Relaxed point defects in Nb2N4Be3 (P63/mmc)

Each is one defect in a periodic cell, named by the atoms that it adds and removes. Nearby atoms may have rearranged, and its site needn't be the most stable one. Unless it was free, the lattice is the bulk crystal's, which may come from another functional.

Nb in place of one N atom (Be36N47Nb25, charge +1, atomic moments summing to 0.9 μB), loosely relaxed in r2SCAN:
108
Lattice="8.8408 5.1042 0 0 10.2084 0 0 0 10.2628" pbc="T T T"
Nb 0.034 3.425 0.187
Be 3.041 3.273 0.513
Be 4.503 6.001 0.549
Be 7.199 5.957 0.512
Be 1.412 6.1 0.51
Be 0.001 8.402 0.547
Be 5.813 8.36 0.515
Be 1.642 11.047 0.511
Be 4.33 11.11 0.547
Be 7.442 11.207 0.512
N 1.662 4.361 1.001
N 7.233 9.408 1.048
N 2.941 1.702 1.147
N 4.405 4.293 1.121
N 8.82 6.668 1.053
N -0.001 6.8 1.144
N 2.974 6.769 1.117
N 1.43 9.366 1.121
N 4.445 9.394 1.124
N 5.88 11.867 1.123
N 7.413 14.467 1.121
N 5.889 6.802 1.151
Nb 1.428 2.546 2.574
Nb 4.461 2.58 2.562
Nb 2.954 5.109 2.565
Nb 5.897 5.055 2.567
Nb 1.521 7.672 2.563
Nb 4.379 7.679 2.567
Nb 7.372 7.651 2.598
Nb 2.949 10.165 2.564
Nb 5.882 10.216 2.557
Nb 8.826 10.17 2.565
Nb 7.332 12.784 2.564
Nb 8.839 15.296 2.557
N 0.001 1.645 4.023
N 2.953 1.706 3.968
N 1.504 4.27 4.008
N 4.371 4.282 3.989
N 2.947 6.743 3.992
N 0.005 6.808 3.966
N 5.895 6.805 3.974
N 1.424 9.388 3.987
N 4.477 9.388 3.987
N 7.327 9.383 4.016
N 5.899 11.848 3.986
N 7.423 14.492 3.989
Be 1.562 0.925 4.593
Be 2.927 3.295 4.588
Be 1.367 5.991 4.59
Be 4.513 6.008 4.557
Be 7.284 6.022 4.6
Be 0.006 8.396 4.558
Be 5.911 8.402 4.596
Be 4.323 11.121 4.561
Be 7.478 11.096 4.589
Be 0.003 1.813 5.745
Be 1.371 4.194 5.737
Be 4.522 4.199 5.659
Be 2.95 6.915 5.661
Be 1.569 9.302 5.661
Be 4.326 9.308 5.663
Be 7.47 9.301 5.741
Be 5.899 12.016 5.662
Be 7.28 14.401 5.664
N 2.948 3.472 6.246
N 1.534 5.919 6.247
N 4.398 5.94 6.208
N 0.003 8.536 6.21
N 2.949 8.509 6.247
N 5.895 8.578 6.249
N 4.448 11.043 6.211
N 7.31 11.023 6.248
N 5.899 13.608 6.247
N 1.414 0.816 6.251
N 7.43 5.916 6.253
N 0.002 3.401 6.404
Nb 3.005 5.133 7.631
Nb 0.005 10.148 7.639
Nb 5.844 10.237 7.636
Nb 4.386 2.541 7.656
Nb 5.903 5.141 7.659
Nb 1.447 7.629 7.658
Nb 4.46 7.644 7.658
Nb 2.935 10.251 7.662
Nb 7.401 12.726 7.661
Nb 1.497 2.549 7.83
Nb 0.005 5.12 7.829
Nb 7.346 7.647 7.823
N 3.093 3.48 9.111
N 7.374 5.801 9.118
N 4.401 5.94 9.12
N 1.614 6.034 9.108
N 0.003 8.531 9.124
N 2.948 8.51 9.063
N 5.761 8.587 9.119
N 1.463 10.91 9.124
N 4.446 11.046 9.123
N 7.234 11.119 9.123
N 5.902 13.608 9.064
Be 1.822 4.45 9.531
Be 8.832 6.46 9.513
Be 7.056 9.521 9.519
Be 4.576 4.224 9.682
Be 3.001 6.95 9.679
Be 1.569 9.244 9.68
Be 4.278 9.329 9.681
Be 5.846 12.046 9.679
Be 7.274 14.352 9.68

Nb in place of one N atom (Be36N47Nb25, charge -1, atomic moments summing to 0.9 μB), loosely relaxed in r2SCAN:
108
Lattice="8.8408 5.1042 0 0 10.2084 0 0 0 10.2628" pbc="T T T"
Nb 0.068 3.44 0.191
Be 3.018 3.292 0.534
Be 7.213 5.968 0.534
Be 1.419 6.084 0.522
Be 5.831 8.371 0.534
Be 1.614 11.062 0.542
Be 7.431 11.174 0.541
Be 4.5 6.003 0.57
Be 4.317 11.118 0.569
Be 8.837 13.492 0.57
N 1.715 4.413 0.941
N 7.207 9.409 1.023
N 4.415 4.301 1.133
N 8.798 6.653 1.051
N 2.986 6.78 1.126
N 1.422 9.356 1.137
N 4.435 9.403 1.133
N 5.864 11.863 1.128
N 7.412 14.453 1.135
N 2.916 1.713 1.16
N 5.888 6.801 1.154
N 8.836 11.882 1.153
Nb 1.357 2.562 2.605
Nb 4.45 2.588 2.578
Nb 2.954 5.113 2.583
Nb 5.897 5.057 2.585
Nb 7.378 7.639 2.6
Nb 1.516 7.659 2.578
Nb 4.381 7.688 2.584
Nb 8.829 10.114 2.582
Nb 2.936 10.174 2.583
Nb 5.879 10.209 2.579
Nb 7.322 12.761 2.584
Nb 8.826 15.294 2.578
N 1.501 4.268 4.049
N 4.374 4.284 4.01
N 2.948 6.747 4.014
N 0.003 6.822 4
N 5.882 6.798 4.005
N 1.421 9.384 4.007
N 4.469 9.392 4.015
N 7.322 9.373 4.047
N 5.895 11.844 4.011
N 2.965 11.908 4.004
N 7.42 14.481 4.014
N 8.826 6.734 4.067
Be 1.562 0.94 4.604
Be 2.913 3.288 4.594
Be 1.353 5.983 4.597
Be 4.506 6.006 4.568
Be 7.282 6.03 4.615
Be 0.003 8.399 4.571
Be 5.918 8.402 4.607
Be 4.324 11.124 4.576
Be 7.487 11.086 4.596
Be 4.518 4.193 5.671
Be 2.943 6.92 5.672
Be 1.566 9.312 5.675
Be 4.326 9.312 5.68
Be 5.905 12.01 5.677
Be 7.28 14.401 5.68
Be 1.375 4.196 5.761
Be 8.84 6.908 5.773
Be 7.467 9.299 5.762
N 4.399 5.943 6.224
N 0.001 8.543 6.229
N 4.449 11.043 6.233
N 2.956 3.476 6.257
N 1.539 5.926 6.258
N 7.426 5.908 6.271
N 2.947 8.515 6.263
N 5.89 8.582 6.265
N 1.412 11.02 6.268
N 7.307 11.022 6.263
N 5.9 13.606 6.262
N 0.001 3.4 6.429
Nb 3.007 5.137 7.638
Nb 4.384 2.542 7.671
Nb 5.903 5.143 7.676
Nb 1.442 7.633 7.67
Nb 4.462 7.648 7.673
Nb -0.001 10.149 7.66
Nb 5.843 10.236 7.656
Nb 2.934 10.256 7.682
Nb 7.401 12.728 7.68
Nb 7.337 7.645 7.845
Nb 1.502 2.553 7.857
Nb 0.008 5.124 7.852
N 3.109 3.48 9.118
N 7.37 5.797 9.135
N 4.398 5.942 9.133
N 1.619 6.056 9.107
N 0.002 8.531 9.143
N 2.946 8.514 9.08
N 5.753 8.588 9.132
N 1.46 10.902 9.147
N 4.44 11.048 9.139
N 7.227 11.125 9.138
N 5.902 13.609 9.083
Be 1.851 4.473 9.543
Be 8.832 6.468 9.544
Be 7.06 9.52 9.552
Be 4.576 4.22 9.704
Be 3 6.957 9.698
Be 1.568 9.248 9.707
Be 4.278 9.329 9.705
Be 5.846 12.044 9.703
Be 7.271 14.353 9.706

Nb in place of one N atom (Be36N47Nb25, charge -3, atomic moments summing to 0.9 μB), loosely relaxed in r2SCAN:
108
Lattice="8.8408 5.1042 0 0 10.2084 0 0 0 10.2628" pbc="T T T"
Nb 0.047 3.378 0.21
Be 3.004 3.3 0.543
Be 7.244 5.97 0.531
Be 1.399 6.055 0.532
Be 5.856 8.392 0.542
Be 1.59 11.062 0.544
Be 7.448 11.15 0.543
Be 4.523 6.017 0.575
Be 4.304 11.126 0.572
Be 8.839 13.492 0.576
N 1.693 4.39 0.942
N 8.833 6.549 0.941
N 7.221 9.443 0.986
N 4.418 4.309 1.125
N 2.994 6.779 1.121
N 1.424 9.332 1.126
N 4.432 9.416 1.121
N 5.849 11.872 1.122
N 7.415 14.435 1.122
N 2.901 1.728 1.154
N 5.921 6.824 1.15
N 8.839 11.878 1.152
Nb 1.312 2.645 2.614
Nb 4.434 2.602 2.581
Nb 2.959 5.125 2.578
Nb 5.917 5.061 2.58
Nb 1.526 7.657 2.58
Nb 4.398 7.705 2.585
Nb 7.424 7.706 2.626
Nb 8.827 10.131 2.625
Nb 2.913 10.17 2.581
Nb 5.874 10.221 2.568
Nb 7.312 12.756 2.585
Nb 8.828 15.295 2.577
N 4.376 4.286 4.011
N 0.007 6.832 4.022
N 2.958 6.754 4.02
N 5.874 6.785 4.023
N 1.423 9.38 4.01
N 4.467 9.394 4.015
N 2.968 11.897 4.016
N 5.885 11.852 4.014
N 7.417 14.478 4.019
N 1.515 4.292 4.087
N 8.828 6.751 4.087
N 7.307 9.393 4.08
Be 1.553 0.953 4.584
Be 2.898 3.282 4.585
Be 1.359 5.982 4.601
Be 4.507 6.001 4.563
Be 7.287 6.04 4.601
Be 0.002 8.408 4.562
Be 5.925 8.394 4.598
Be 4.319 11.117 4.567
Be 7.481 11.088 4.597
Be 4.507 4.189 5.666
Be 2.95 6.916 5.673
Be 1.573 9.315 5.665
Be 4.336 9.307 5.673
Be 5.895 12.009 5.672
Be 7.274 14.406 5.672
Be 1.384 4.206 5.777
Be 8.838 6.907 5.777
Be 7.455 9.307 5.773
N 4.394 5.938 6.226
N 0.001 8.538 6.225
N 4.451 11.042 6.229
N 2.959 3.473 6.258
N 1.545 5.933 6.266
N 7.423 5.904 6.266
N 2.953 8.512 6.254
N 5.886 8.579 6.264
N 1.418 11.014 6.257
N 7.301 11.031 6.263
N 5.893 13.604 6.254
N 8.838 8.508 6.439
Nb 0.009 10.146 7.65
Nb 4.388 2.541 7.671
Nb 3.005 5.129 7.651
Nb 5.898 5.13 7.671
Nb 1.451 7.639 7.671
Nb 4.456 7.647 7.674
Nb 2.939 10.242 7.671
Nb 5.84 10.241 7.659
Nb 7.395 12.733 7.674
Nb 1.492 2.54 7.863
Nb 7.34 7.642 7.868
Nb 8.838 10.24 7.866
N 3.102 3.479 9.122
N 7.358 5.782 9.114
N 4.402 5.942 9.137
N 1.619 6.05 9.114
N 0.003 8.529 9.137
N 2.951 8.507 9.082
N 5.754 8.593 9.131
N 1.486 10.886 9.122
N 4.435 11.051 9.138
N 7.223 11.139 9.132
N 5.896 13.608 9.083
Be 0.002 1.309 9.545
Be 1.816 4.448 9.546
Be 7.076 9.527 9.552
Be 4.57 4.223 9.709
Be 2.994 6.949 9.707
Be 1.575 9.244 9.709
Be 4.282 9.33 9.709
Be 5.848 12.044 9.71
Be 7.267 14.35 9.707

N in place of one Be atom (Be35N49Nb24, charge +1), loosely relaxed in r2SCAN:
108
Lattice="8.8408 5.1042 0 0 10.2084 0 0 0 10.2628" pbc="T T T"
Be 0.891 3.38 0.202
Be 1.326 5.892 0.471
Be 7.222 6.013 0.54
Be 0.001 8.395 0.547
Be 1.484 11.035 0.535
Be 4.388 11.129 0.516
Be 4.506 6.012 0.57
Be 5.89 8.423 0.558
Be 7.48 11.114 0.564
N 2.929 1.853 0.901
N 0.058 1.745 1.057
N 7.436 4.321 1.111
N 2.956 6.761 1.13
N 1.422 9.396 1.102
N 4.467 9.416 1.1
N 7.313 9.412 1.122
N 5.9 11.882 1.104
N 4.466 4.374 1.192
N 5.903 6.844 1.165
N 8.837 11.93 1.167
N 1.385 4.408 1.304
Nb 4.457 2.646 2.491
Nb 2.944 10.177 2.525
Nb 0.015 0.041 2.553
Nb 1.451 2.63 2.59
Nb 2.942 5.131 2.558
Nb 5.912 5.109 2.575
Nb 1.518 7.684 2.554
Nb 4.39 7.702 2.564
Nb 7.406 7.716 2.568
Nb 5.879 10.235 2.556
Nb 8.812 10.221 2.632
Nb 7.329 12.813 2.56
N 2.96 1.724 3.928
N 0.018 1.673 4.007
N 1.527 4.31 4.034
N 4.374 4.302 3.999
N 7.439 4.313 4.001
N 2.954 6.764 4.015
N 5.905 6.833 3.978
N 1.44 9.419 3.989
N 4.461 9.416 3.99
N 7.299 9.406 4.025
N 5.881 11.88 3.989
N 8.839 11.95 3.99
Be 4.329 11.142 4.546
Be 1.588 0.924 4.563
Be 2.968 3.308 4.577
Be 1.395 6.027 4.592
Be 4.515 6.018 4.571
Be 7.287 6.034 4.578
Be -0.001 8.432 4.557
Be 5.914 8.421 4.577
Be 7.455 11.139 4.585
Be 0.018 1.818 5.684
Be 1.404 4.212 5.706
Be 4.524 4.21 5.682
Be 7.284 4.213 5.675
Be 2.969 6.899 5.695
Be 1.589 9.295 5.663
Be 4.331 9.315 5.67
Be 7.484 9.327 5.702
Be 5.896 12.026 5.665
N 1.437 0.836 6.25
N 0.014 8.568 6.236
N 4.48 11.03 6.237
N 0.023 3.398 6.319
N 2.964 3.445 6.271
N 1.544 5.915 6.281
N 4.37 5.908 6.268
N 7.421 5.934 6.251
N 2.964 8.504 6.275
N 5.894 8.564 6.258
N 7.339 11.025 6.259
N 5.917 13.616 6.274
Nb 1.51 2.533 7.714
Nb 2.959 5.077 7.746
Nb 5.894 5.133 7.7
Nb 1.457 7.632 7.68
Nb 4.468 7.621 7.699
Nb 7.311 7.626 7.691
Nb 0.018 10.185 7.661
Nb 2.951 10.229 7.678
Nb 5.909 10.2 7.683
Nb 4.463 12.717 7.681
Nb 7.433 12.719 7.683
Nb 0.048 5.137 7.75
N 4.386 5.915 9.146
N 7.408 5.902 9.128
N 1.547 6.009 9.091
N 2.963 8.506 9.088
N 8.791 8.452 9.119
N 0.009 8.552 9.118
N 5.89 8.566 9.128
N 1.402 10.948 9.101
N 4.496 11.02 9.111
N 7.335 11.023 9.138
N 5.941 13.597 9.099
N 3.129 3.306 9.172
Be 8.774 6.771 9.603
Be 2.919 6.905 9.717
Be 1.579 9.256 9.685
Be 4.328 9.303 9.689
Be 7.422 9.317 9.688
Be 5.949 12.013 9.69
Be 7.306 14.406 9.693
Be 4.587 4.139 9.83
N 2.411 2.749 10.141

N in place of one Be atom (Be35N49Nb24, charge -1), loosely relaxed in r2SCAN:
108
Lattice="8.8408 5.1042 0 0 10.2084 0 0 0 10.2628" pbc="T T T"
Be 1.607 11.133 0.548
Be 4.284 11.132 0.548
Be 1.349 6.001 0.553
Be 4.545 5.999 0.553
Be 7.28 6.014 0.572
Be -0.001 8.419 0.574
Be 5.891 8.419 0.572
Be 7.455 11.116 0.571
N 0.01 1.651 1.113
N 7.421 4.301 1.128
N 2.944 6.74 1.123
N 1.416 9.381 1.117
N 4.475 9.383 1.112
N 7.311 9.403 1.127
N 5.881 11.861 1.112
N 5.912 6.831 1.167
N 2.945 11.834 1.204
N 8.819 11.934 1.167
N 1.366 4.418 1.317
N 4.529 4.421 1.32
Nb 1.459 2.603 2.532
Nb 4.433 2.601 2.531
Nb 0.011 0.015 2.568
Nb 2.945 5.125 2.586
Nb 5.936 5.11 2.631
Nb 1.507 7.68 2.576
Nb 4.383 7.684 2.574
Nb 7.419 7.698 2.578
Nb 2.947 10.16 2.572
Nb 5.881 10.222 2.567
Nb 8.798 10.211 2.63
Nb 7.318 12.803 2.579
N 0.012 1.653 4.009
N 2.947 1.705 3.961
N 1.511 4.307 4.017
N 4.386 4.305 4.015
N 2.948 6.751 4.042
N 5.905 6.832 4.015
N 1.42 9.379 4.012
N 4.476 9.381 4.014
N 7.292 9.398 4.036
N 5.884 11.861 4.009
N 8.83 11.935 4.016
N 7.443 14.504 4.037
Be 1.557 0.906 4.548
Be 2.947 3.312 4.538
Be 4.337 11.115 4.549
Be 1.387 6.021 4.588
Be 4.505 6.021 4.586
Be 7.275 6.011 4.589
Be 5.901 8.419 4.579
Be 7.458 11.112 4.584
Be 8.833 13.524 4.577
Be 1.385 4.197 5.669
Be 4.511 4.2 5.668
Be 7.278 4.206 5.701
Be 2.948 6.906 5.704
Be 8.811 6.904 5.659
Be 1.569 9.299 5.674
Be 4.325 9.298 5.675
Be 7.458 9.308 5.7
Be 5.928 12.008 5.658
N 2.948 3.446 6.183
N 1.406 10.979 6.223
N 4.487 10.977 6.222
N 1.527 5.916 6.294
N 4.365 5.913 6.291
N 7.406 5.914 6.269
N 2.946 8.49 6.291
N 8.822 8.504 6.274
N 5.899 8.554 6.273
N 7.329 11.018 6.266
N 5.916 13.609 6.276
N 8.835 13.658 6.271
Nb 1.457 2.462 7.582
Nb 4.445 12.667 7.577
Nb 0.019 5.125 7.733
Nb 2.948 5.058 7.741
Nb 5.87 5.13 7.733
Nb 1.425 7.632 7.703
Nb 4.467 7.627 7.701
Nb 7.33 7.623 7.71
Nb 2.944 10.222 7.679
Nb 5.911 10.185 7.696
Nb 7.406 12.722 7.711
Nb 8.828 15.286 7.699
N 2.952 3.109 8.705
N 0.052 3.379 9.143
N 5.845 3.379 9.142
N 7.411 5.911 9.143
N 1.497 6.004 9.108
N 4.395 6.008 9.112
N 2.947 8.512 9.104
N 5.904 8.56 9.14
N 1.416 11.014 9.119
N 4.477 11.015 9.118
N 7.325 11.013 9.143
N 8.832 13.663 9.144
Be 0.01 1.767 9.698
Be 7.255 4.189 9.726
Be 2.948 6.922 9.724
Be 1.563 9.303 9.713
Be 4.327 9.306 9.711
Be 7.479 9.291 9.725
Be 5.882 11.975 9.698
N 2.95 3.855 9.756
Be 1.344 3.946 10.093
Be 4.555 3.937 10.101

N in place of one Be atom (Be35N49Nb24, charge -3), loosely relaxed in r2SCAN:
108
Lattice="8.8408 5.1042 0 0 10.2084 0 0 0 10.2628" pbc="T T T"
Be 1.351 5.942 0.497
Be 4.538 5.946 0.5
Be 7.28 6.017 0.567
Be 5.895 8.417 0.564
Be 1.624 11.134 0.557
Be 4.269 11.134 0.554
Be 7.455 11.12 0.567
Be 8.838 13.521 0.563
N 0.024 1.654 1.115
N 7.417 4.303 1.126
N 2.947 6.726 1.117
N 1.414 9.376 1.12
N 4.477 9.377 1.117
N 7.315 9.406 1.13
N 5.87 11.863 1.115
N 5.912 6.823 1.156
N 8.82 11.928 1.155
N 1.358 4.413 1.336
N 4.536 4.414 1.336
N 2.947 11.748 1.306
Nb 0.01 0.01 2.567
Nb 1.459 2.589 2.559
Nb 4.436 2.589 2.556
Nb 2.946 5.125 2.581
Nb 5.941 5.109 2.627
Nb 1.508 7.67 2.558
Nb 4.385 7.675 2.559
Nb 7.42 7.695 2.572
Nb 2.948 10.119 2.604
Nb 5.881 10.22 2.568
Nb 8.799 10.214 2.625
Nb 7.314 12.802 2.574
N 0.006 1.653 4.015
N 1.508 4.311 4.015
N 4.387 4.31 4.014
N 7.441 4.302 4.034
N 2.947 6.761 4.016
N 5.915 6.839 4.002
N 1.408 9.369 4.018
N 4.488 9.372 4.02
N 7.295 9.405 4.032
N 2.947 11.905 3.988
N 5.887 11.862 4.015
N 8.819 11.944 4.002
Be 2.947 3.316 4.545
Be 1.55 0.908 4.558
Be 1.381 6.041 4.572
Be 4.51 6.041 4.571
Be 7.28 6.021 4.593
Be 5.902 8.424 4.578
Be 4.343 11.117 4.561
Be 7.452 11.124 4.59
Be 8.832 13.528 4.578
Be 1.372 4.222 5.665
Be 4.524 4.223 5.665
Be 7.287 4.216 5.706
Be 2.947 6.939 5.685
Be 8.818 6.915 5.677
Be 1.557 9.314 5.684
Be 4.338 9.315 5.686
Be 7.45 9.32 5.704
Be 5.918 12.019 5.677
N 2.946 3.465 6.169
N 1.518 5.961 6.231
N 4.373 5.961 6.229
N 1.398 10.997 6.217
N 4.494 10.995 6.219
N 7.404 5.926 6.264
N 2.947 8.529 6.27
N 8.809 8.518 6.262
N 5.909 8.571 6.259
N 7.327 11.03 6.26
N 5.928 13.623 6.261
N 8.827 13.676 6.259
Nb 1.475 2.5 7.576
Nb 2.948 5.127 7.621
Nb 4.422 12.711 7.575
Nb 0.047 5.146 7.728
Nb 5.843 5.148 7.726
Nb 8.829 5.101 7.702
Nb 7.33 7.633 7.715
Nb 1.438 7.661 7.695
Nb 4.46 7.66 7.695
Nb 5.914 10.198 7.701
Nb 2.945 10.252 7.673
Nb 7.404 12.732 7.714
N 2.95 3.319 8.633
N 1.434 0.827 9.134
N 1.551 6.008 9.085
N 4.341 6.005 9.088
N 2.948 8.534 9.103
N 4.463 11.037 9.132
N 0.069 3.377 9.156
N 5.825 3.378 9.155
N 7.407 5.919 9.153
N 5.908 8.574 9.156
N 7.328 11.021 9.156
N 8.828 13.679 9.154
Be 0.021 1.757 9.684
Be 7.232 4.196 9.72
Be 2.946 6.881 9.687
Be 1.567 9.311 9.71
Be 4.328 9.312 9.709
Be 7.501 9.299 9.722
Be 5.872 11.969 9.686
N 2.945 3.46 9.961
Be 1.417 3.713 10.203
Be 4.474 3.731 10.195

N in place of one Be atom (Be35N49Nb24, charge -2, atomic moments summing to 0.8 μB), loosely relaxed in r2SCAN:
108
Lattice="8.8408 5.1042 0 0 10.2084 0 0 0 10.2628" pbc="T T T"
Be 1.344 5.96 0.508
Be 4.546 5.961 0.513
Be 7.275 6.017 0.57
Be -0.001 8.419 0.566
Be 5.893 8.42 0.566
Be 1.611 11.126 0.557
Be 4.281 11.126 0.555
Be 7.459 11.12 0.566
N 0.018 1.658 1.113
N 7.419 4.305 1.128
N 2.946 6.735 1.121
N 1.417 9.382 1.118
N 4.476 9.385 1.114
N 7.316 9.408 1.127
N 5.875 11.867 1.112
N 5.91 6.829 1.16
N 8.821 11.931 1.157
N 1.362 4.422 1.329
N 4.534 4.421 1.333
N 2.946 11.793 1.255
Nb 0.012 0.014 2.567
Nb 1.458 2.602 2.55
Nb 4.434 2.599 2.551
Nb 2.947 5.124 2.581
Nb 5.94 5.117 2.629
Nb 1.507 7.674 2.565
Nb 4.383 7.683 2.564
Nb 7.416 7.7 2.574
Nb 2.948 10.142 2.589
Nb 5.883 10.225 2.567
Nb 8.8 10.219 2.628
Nb 7.318 12.805 2.574
N 0.008 1.654 4.009
N 2.947 1.704 3.976
N 1.51 4.312 4.018
N 4.386 4.311 4.016
N 7.442 4.3 4.032
N 2.947 6.76 4.024
N 5.91 6.84 4.004
N 1.414 9.376 4.012
N 4.482 9.38 4.016
N 7.295 9.404 4.034
N 5.886 11.865 4.012
N 8.823 11.943 4.005
Be 2.947 3.317 4.546
Be 1.552 0.909 4.552
Be 1.383 6.038 4.578
Be 4.509 6.037 4.576
Be 7.275 6.018 4.589
Be 5.9 8.425 4.578
Be 4.34 11.119 4.555
Be 7.456 11.121 4.59
Be 8.833 13.529 4.577
Be 1.375 4.218 5.667
Be 4.519 4.22 5.666
Be 7.285 4.214 5.703
Be 2.948 6.933 5.689
Be 8.812 6.91 5.667
Be 1.563 9.31 5.677
Be 4.332 9.312 5.681
Be 7.45 9.317 5.703
Be 5.923 12.014 5.669
N 2.946 3.461 6.18
N 1.523 5.944 6.249
N 4.368 5.944 6.248
N 1.401 10.993 6.219
N 4.489 10.995 6.221
N 7.403 5.922 6.262
N 2.947 8.521 6.277
N 8.811 8.512 6.265
N 5.903 8.567 6.263
N 7.328 11.026 6.264
N 5.924 13.618 6.266
N 8.832 13.671 6.261
Nb 1.458 2.492 7.576
Nb 4.439 12.701 7.576
Nb 0.037 5.135 7.731
Nb 2.948 5.115 7.656
Nb 5.855 5.137 7.729
Nb 1.441 7.646 7.697
Nb 4.46 7.643 7.697
Nb 7.328 7.627 7.713
Nb 2.946 10.241 7.677
Nb 5.91 10.196 7.698
Nb 7.411 12.73 7.712
Nb 8.826 15.3 7.698
N 2.949 3.256 8.658
N 1.429 0.826 9.127
N 1.545 5.993 9.092
N 4.348 5.99 9.097
N 2.949 8.527 9.102
N 5.905 8.57 9.15
N 4.465 11.036 9.126
N 7.328 11.019 9.149
N 0.06 3.374 9.152
N 5.836 3.376 9.151
N 7.406 5.917 9.151
N 8.832 13.675 9.151
Be 0.01 1.751 9.685
Be 7.245 4.194 9.723
Be 2.947 6.893 9.701
Be 1.567 9.307 9.709
Be 4.329 9.309 9.707
Be 7.489 9.297 9.721
Be 5.882 11.962 9.685
N 2.947 3.518 9.935
Be 1.365 3.748 10.192
Be 4.529 3.76 10.189

N in place of one Nb atom (Be36N49Nb23, charge +2), loosely relaxed in r2SCAN:
108
Lattice="8.8408 5.1042 0 0 10.2084 0 0 0 10.2628" pbc="T T T"
Be 2.979 3.276 0.525
Be 5.813 8.287 0.519
Be 0.016 8.463 0.538
Be 7.573 11.255 0.527
Be 1.578 0.934 0.558
Be 1.274 5.946 0.619
Be 4.5 5.984 0.563
Be 7.282 6.022 0.56
Be 4.35 11.103 0.568
N 1.674 4.268 1.068
N 4.41 4.27 1.137
N 7.42 4.319 1.142
N 8.836 6.787 1.127
N 7.373 9.344 1.125
N 1.431 9.439 1.137
N 4.503 9.383 1.143
N 2.965 1.712 1.171
N 2.899 6.744 1.177
N 5.874 6.786 1.188
N 0.024 6.94 1.153
N 5.98 11.83 1.155
N 8.383 9.508 2.001
Nb 0.001 0.048 2.57
Nb 1.397 2.668 2.552
Nb 2.953 5.045 2.567
Nb 5.89 5.06 2.574
Nb 1.463 7.75 2.567
Nb 4.348 7.662 2.582
Nb 7.357 7.706 2.593
Nb 2.954 10.195 2.567
Nb 5.91 10.173 2.609
Nb 4.493 12.771 2.568
Nb 7.38 12.828 2.582
N 0.01 1.7 4.009
N 2.953 1.725 3.953
N 1.617 4.258 4.02
N 4.397 4.272 3.996
N 7.423 4.313 4.004
N 2.893 6.74 3.958
N 5.865 6.807 3.977
N 0.007 6.881 3.956
N 1.426 9.431 4
N 4.438 9.395 3.992
N 5.94 11.855 3.973
N 7.169 9.335 4.105
Be 1.269 5.924 4.497
Be 7.6 11 4.514
Be 1.575 0.947 4.577
Be 2.95 3.299 4.59
Be 4.5 5.996 4.586
Be 7.262 6.027 4.59
Be 0.008 8.41 4.607
Be 5.874 8.387 4.63
Be 4.323 11.127 4.588
Be 0.004 1.835 5.691
Be 1.4 4.194 5.679
Be 4.527 4.186 5.693
Be 7.281 4.215 5.7
Be 2.872 6.897 5.657
Be 1.575 9.333 5.693
Be 4.313 9.315 5.702
Be 7.435 9.289 5.718
Be 5.982 11.997 5.656
N 1.514 5.924 6.244
N 1.432 0.837 6.257
N 0.007 3.406 6.304
N 2.975 3.45 6.272
N 4.361 5.926 6.254
N 7.42 5.94 6.262
N 2.943 8.504 6.289
N 0.006 8.588 6.27
N 5.863 8.551 6.309
N 4.484 11.023 6.254
N 7.337 11.024 6.252
N 5.914 13.603 6.285
Nb 0.009 0.019 7.7
Nb 1.529 2.535 7.698
Nb 0.013 5.147 7.691
Nb 2.952 5.102 7.692
Nb 5.898 5.151 7.697
Nb 1.439 7.645 7.7
Nb 4.439 7.626 7.709
Nb 7.331 7.637 7.706
Nb 5.906 10.206 7.702
Nb 2.95 10.256 7.703
Nb 4.409 12.73 7.692
Nb 7.421 12.748 7.697
N 1.432 0.84 9.142
N 0.008 3.42 9.113
N 2.985 3.452 9.109
N 1.515 5.928 9.144
N 7.417 5.936 9.141
N 2.946 8.505 9.121
N 0.005 8.597 9.128
N 7.339 11.032 9.147
N 5.911 13.606 9.108
N 4.361 5.921 9.153
N 5.901 8.568 9.161
N 4.486 11.034 9.153
Be 7.443 9.331 9.646
Be 0.005 1.83 9.708
Be 1.429 4.207 9.688
Be 4.529 4.201 9.693
Be 7.277 4.221 9.701
Be 2.882 6.895 9.74
Be 1.577 9.332 9.701
Be 4.327 9.322 9.703
Be 5.914 12.005 9.711
